Relaxed structures: Pmn21 Cu2ZnSiS4(010) on Fdd2 Sr3As4(010)

2 cells of Cu2ZnSiS4(010) on 2 of Sr3As4(010), with [001] along [001]; the film is strained by +2.1% and −1.9% in the plane and −0.2% along its normal. The learned potential PET-MAD placed the film on the substrate, for up to three pairs of terminations. DFT then relaxed up to 6 Å on each side of the interface, with the rest of the substrate held and the rest of the film rigid, and the same atoms of each slab alone.

The interface (40 As, 24 Cu, 48 S, 12 Si, 30 Sr and 12 Zn atoms), relaxed in r2SCAN+rVV10:
166
Lattice="5.9836 0 0 0 14.8715 0 0 0 53.76" pbc="T T F"
As 4.449 4.974 6.911
As 1.458 12.41 6.911
Sr 1.485 3.936 7.008
Sr 4.477 11.372 7.008
As 2.946 1.295 8.129
As 5.938 8.73 8.129
As 5.949 6.245 8.399
As 2.958 13.681 8.399
Sr 2.995 7.372 8.476
Sr 0.003 14.808 8.476
As 1.413 2.442 9.743
As 4.405 9.878 9.743
Sr 4.375 3.7 9.819
Sr 1.383 11.135 9.819
Sr 2.82 0.04 11.327
Sr 5.812 7.476 11.327
As 2.868 6.129 11.396
As 5.86 13.565 11.396
As 4.502 2.44 12.764
Sr 1.504 3.718 12.806
As 4.502 4.996 12.849
As 1.51 9.876 12.764
Sr 4.495 11.154 12.806
As 1.51 12.432 12.849
As 2.882 1.277 14.233
As 5.874 8.713 14.233
Sr 2.841 7.404 14.289
Sr 5.833 14.84 14.289
Sr 4.337 3.686 15.796
Sr 1.345 11.122 15.796
As 1.387 4.995 15.853
As 4.378 12.431 15.853
As 0.014 1.278 17.237
As 3.006 8.714 17.237
Sr 3 0 17.279
As 3.006 6.158 17.321
Sr 0.008 7.436 17.279
As 0.014 13.593 17.321
As 4.378 2.441 18.705
As 1.387 9.877 18.705
Sr 1.345 3.75 18.762
Sr 4.337 11.186 18.762
Sr 5.833 0.032 20.269
As 5.874 6.159 20.325
Sr 2.841 7.468 20.269
As 2.882 13.595 20.325
As 1.51 2.44 21.709
As 4.502 9.876 21.709
Sr 4.495 3.718 21.752
As 1.51 4.996 21.794
Sr 1.504 11.154 21.752
As 4.502 12.432 21.794
As 2.847 8.727 23.144
As 5.912 1.293 23.207
Sr 5.805 7.396 23.2
Sr 2.85 14.817 23.241
Sr 1.462 3.716 24.684
Sr 4.316 11.177 24.737
As 4.464 4.927 24.791
As 1.435 12.495 24.9
As 3.299 1.257 26.001
Sr 2.925 7.412 26.075
As 5.822 8.644 26.117
As 5.948 6.209 26.299
Sr 0.228 0.077 26.423
As 3.086 13.63 26.454
As 1.944 2.641 27.508
As 4.159 9.849 27.559
Sr 1.288 10.915 27.584
Sr 4.803 3.621 27.675
Cu 3.076 8.829 29.414
Cu 2.437 1.593 29.61
S 0.194 1.179 29.78
S 0.25 12.612 29.816
S 0.484 5.08 29.871
S 0.708 8.611 29.857
Cu 2.629 5.137 30.419
Cu 2.406 12.56 30.388
S 3.704 7.03 30.682
S 3.378 14.518 30.685
Si 5.856 6.913 30.822
Zn 5.701 10.508 30.889
Si 5.514 14.363 30.872
S 3.397 3.151 31.044
S 3.367 10.641 30.991
Zn 5.752 3.129 31.061
S 0.428 6.9 32.892
Zn 2.755 6.955 32.85
S 0.265 14.326 32.883
Zn 2.594 14.365 32.875
Si 2.668 10.639 33.02
Si 2.71 3.199 33.078
S 0.531 10.632 33.076
S 0.573 3.175 33.184
Cu 5.61 1.294 34.039
Cu 5.651 5.085 34.015
Cu 5.657 8.743 34.005
S 3.399 8.891 34.05
S 3.337 12.417 34.044
Cu 5.592 12.468 34.037
S 3.364 1.415 34.069
S 3.401 4.98 34.062
S 0.389 1.232 36.191
Cu 2.64 1.358 36.23
Cu 2.643 5.03 36.23
S 0.389 5.156 36.19
S 0.389 8.668 36.191
Cu 2.64 8.794 36.23
Cu 2.643 12.466 36.23
S 0.389 12.592 36.19
S 3.543 6.912 37.145
S 3.543 14.348 37.145
Si 5.675 6.912 37.22
Si 5.675 14.347 37.22
Zn 5.677 3.195 37.33
Zn 5.677 10.63 37.33
S 3.357 3.194 37.373
S 3.357 10.629 37.373
S 0.366 6.911 39.246
S 0.366 14.347 39.246
Zn 2.687 6.911 39.29
Zn 2.687 14.347 39.29
Si 2.683 3.194 39.398
Si 2.683 10.63 39.398
S 0.551 3.194 39.474
S 0.551 10.629 39.474
Cu 5.634 1.313 40.39
S 3.381 1.439 40.429
S 3.381 4.948 40.428
Cu 5.633 5.074 40.389
Cu 5.634 8.749 40.39
S 3.381 8.875 40.429
S 3.381 12.384 40.428
Cu 5.633 12.51 40.389
S 0.401 1.243 42.545
S 0.4 5.15 42.543
S 0.401 8.678 42.545
S 0.4 12.586 42.543
Cu 2.659 1.373 42.611
Cu 2.659 5.023 42.608
Cu 2.659 8.809 42.611
Cu 2.659 12.458 42.608
S 3.548 6.914 43.505
S 3.548 14.35 43.505
Si 5.679 6.914 43.55
Si 5.679 14.349 43.55
Zn 5.691 3.195 43.707
Zn 5.691 10.631 43.707
S 3.365 3.198 43.76
S 3.365 10.634 43.76
S 0.422 6.911 45.562
S 0.422 14.347 45.562
Zn 2.785 6.919 45.709
Zn 2.785 14.354 45.709
Si 2.714 3.198 45.821
Si 2.714 10.633 45.821
S 0.563 3.193 45.882
S 0.563 10.629 45.882
Cu 5.392 1.329 46.201
Cu 5.392 5.055 46.203
Cu 5.392 8.765 46.201
Cu 5.392 12.491 46.203
S 3.324 1.454 46.902
S 3.321 4.944 46.9
S 3.324 8.889 46.902
S 3.321 12.38 46.9

The strained slab of Pmn21 Cu2ZnSiS4(010) alone (24 Cu, 48 S, 12 Si and 12 Zn atoms), relaxed in r2SCAN+rVV10:
96
Lattice="5.9836 0 0 0 14.8715 0 0 0 30.24" pbc="T T F"
S 0.356 1.225 6.532
S 0.356 5.156 6.533
S 0.356 8.661 6.532
S 0.356 12.592 6.533
Cu 2.442 1.325 7.193
Cu 2.442 5.052 7.193
Cu 2.442 8.761 7.193
Cu 2.442 12.488 7.193
S 3.579 6.907 7.553
Si 5.739 6.908 7.608
S 3.579 14.342 7.553
Si 5.739 14.344 7.608
Zn 5.791 3.191 7.718
Zn 5.791 10.626 7.718
S 3.431 3.189 7.85
S 3.431 10.624 7.85
S 0.39 6.908 9.668
Zn 2.712 6.908 9.723
S 0.39 14.344 9.668
Zn 2.712 14.343 9.723
S 0.578 3.189 9.913
Si 2.712 3.189 9.873
S 0.578 10.625 9.913
Si 2.712 10.625 9.873
Cu 5.668 1.305 10.822
Cu 5.669 5.074 10.821
Cu 5.668 8.741 10.822
Cu 5.669 12.51 10.821
S 3.415 1.426 10.882
S 3.415 4.953 10.882
S 3.415 8.862 10.882
S 3.415 12.388 10.882
S 0.413 1.226 13.002
Cu 2.665 1.352 13.04
Cu 2.668 5.024 13.041
S 0.414 5.149 13
S 0.413 8.662 13.002
Cu 2.665 8.788 13.04
Cu 2.668 12.46 13.041
S 0.414 12.585 13
S 3.568 6.906 13.955
Si 5.7 6.905 14.031
S 3.568 14.342 13.955
Si 5.7 14.341 14.031
Zn 5.702 3.188 14.14
Zn 5.702 10.624 14.14
S 3.382 3.187 14.183
S 3.382 10.623 14.183
S 0.391 6.905 16.056
Zn 2.712 6.905 16.1
S 0.391 14.341 16.056
Zn 2.712 14.341 16.1
Si 2.708 3.188 16.209
Si 2.708 10.623 16.209
S 0.576 3.187 16.284
S 0.576 10.623 16.284
Cu 5.659 1.307 17.2
S 3.405 1.433 17.239
S 3.406 4.942 17.239
Cu 5.658 5.068 17.199
Cu 5.659 8.743 17.2
S 3.405 8.869 17.239
S 3.406 12.378 17.239
Cu 5.658 12.504 17.199
S 0.426 1.236 19.355
Cu 2.684 1.366 19.421
Cu 2.684 5.016 19.418
S 0.425 5.144 19.353
S 0.426 8.672 19.355
Cu 2.684 8.802 19.421
Cu 2.684 12.452 19.418
S 0.425 12.58 19.353
S 3.573 6.908 20.316
S 3.573 14.343 20.316
Si 5.704 6.907 20.361
Si 5.704 14.343 20.361
Zn 5.716 3.189 20.517
Zn 5.716 10.625 20.517
S 3.39 3.192 20.57
S 3.39 10.628 20.57
S 0.447 6.905 22.372
S 0.447 14.341 22.372
Zn 2.81 6.912 22.52
Zn 2.81 14.348 22.52
Si 2.739 3.191 22.631
Si 2.739 10.627 22.631
S 0.588 3.187 22.692
S 0.588 10.623 22.692
Cu 5.417 1.323 23.012
Cu 5.417 5.049 23.014
Cu 5.417 8.758 23.012
Cu 5.417 12.485 23.014
S 3.348 1.447 23.712
S 3.346 4.938 23.71
S 3.348 8.883 23.712
S 3.346 12.374 23.71
